MgCd2Be2Te5 (I-4m2)

MgCd2Be2Te5 was built from MgCd2Hg2Te5 (I-4m2; itself a constructed crystal) by replacing Hg by Be.

How was it computed?
The geometry is from r2SCAN (our DFT code, 500 eV cutoff) under symmetry constraints. Single-point runs followed with the hybrid HSE06 (VASP). Values from PBEsol (our DFT code) follow a separate relaxation.

Computing times, on virtual CPUs of a shared AMD EPYC server
Method | k-points | One run
r2SCAN (our DFT code) | 5×5×5 | 75 s on 1 CPU
PBEsol (our DFT code) | 5×5×5 | 40 s on 1 CPU
r2SCAN+SOC (our DFT code) | 5×5×5 | 74 s on 2 CPUs
HSE06 (VASP) | 3×3×3 | not given
HISS (our DFT code) | 4×4×4 | 56 s on 4 CPUs
One run is the wall time to compute the 10-atom cell from scratch, at fixed geometry with those k-points, plus any analysis of its bands, orbitals and charges, which differs between methods. Semilocal runs correct the energies, forces and stresses of HISS (our DFT code) for a coarse k-mesh, and a single run's time leaves them out.

Spin-orbit coupling is left out of the properties listed below, though the crystal holds Te.

Where are the atoms?
The crystal is tetragonal (I-4m2). Its primitive cell in POSCAR format:
MgCd2Be2Te5
1.0
0 -4.3177 0
-4.3177 0 0
2.1588 -2.1588 -15.8483
Mg Cd Te Be
1 2 5 2
Direct
0 0 0
0.3894 0.6106 0.2212
0.6106 0.3894 0.7788
0.25 0.25 0.5
0.0542 0.4458 0.8916
0.4458 0.0542 0.1084
0.6673 0.8327 0.6654
0.8327 0.6673 0.3346
0.2081 0.7919 0.5838
0.7919 0.2081 0.4162

What is known of its stability?
At 0 K, r2SCAN finds no imaginary vibration at the zone centre.

What does the calculation predict?
Property | r2SCAN | HSE06 | PBEsol
Band gap (eV) | 2.11 | 2.46 | 1.55
Formation energy (eV/atom) | −0.565 | n/a | −0.401
Volume per atom (Å³) | 29.54 | n/a | 28.75
Mean static permittivity | n/a | n/a | 10.1
Bulk modulus (GPa) | n/a | n/a | 46
Harmonic-mean electron mass (m_e) | 0.182 | n/a | 0.153

In r2SCAN the gap is direct; the valence edge is mainly Te p. mBJ in the program VASP has no result, as it failed a test of convergence.